Relaxed crystal structures

ScAl2CON (R-3m), relaxed in r2SCAN:
{"group": "R-3m", "cell": {"a": 3.226, "c": 44.404}, "sites": [["Sc", "3a", 0, 0, 0], ["Sc", "3b", 0, 0, 0.5], ["Al", "6c", 0, 0, 0.1172], ["Al", "6c", 0, 0, 0.2686], ["C", "6c", 0, 0, 0.1996], ["O", "6c", 0, 0, 0.3104], ["N", "6c", 0, 0, 0.0734]]}

ScAl2CON (P63mc), relaxed in r2SCAN:
{"group": "P6_3mc", "cell": {"a": 3.191, "c": 15.196}, "sites": [["Sc", "2a", 0, 0, 0], ["C", "2b", "1/3", "2/3", 0.0914], ["Al", "2b", "1/3", "2/3", 0.6462], ["N", "2b", "1/3", "2/3", 0.7713], ["Al", "2b", "1/3", "2/3", 0.3064], ["O", "2b", "1/3", "2/3", 0.4247]]}

Sc2AlH2 (I4/mmm), relaxed in r2SCAN:
{"group": "I4/mmm", "cell": {"a": 3.32, "c": 12.044}, "sites": [["Sc", "4e", 0, 0, 0.3482], ["Al", "2a", 0, 0, 0], ["H", "4d", 0, 0.5, 0.25]]}

Sc2AlH2 (P-3m1), relaxed in r2SCAN:
{"group": "P-3m1", "cell": {"a": 3.326, "c": 7.309}, "sites": [["Al", "1a", 0, 0, 0], ["Sc", "2d", "1/3", "2/3", 0.3199], ["H", "2d", "1/3", "2/3", 0.5975]]}

Sc3AlC2 (P63/mmc), no spin, relaxed in r2SCAN:
{"group": "P6_3/mmc", "cell": {"a": 3.31, "c": 20.918}, "sites": [["Sc", "2a", 0, 0, 0], ["Sc", "4f", "1/3", "2/3", 0.1205], ["Al", "2b", 0, 0, 0.25], ["C", "4f", "1/3", "2/3", 0.5693]]}

Sc2AlC (P63/mmc), no spin, relaxed in r2SCAN:
{"group": "P6_3/mmc", "cell": {"a": 3.29, "c": 15.043}, "sites": [["Sc", "4f", "1/3", "2/3", 0.0823], ["Al", "2d", "1/3", "2/3", 0.75], ["C", "2a", 0, 0, 0]]}
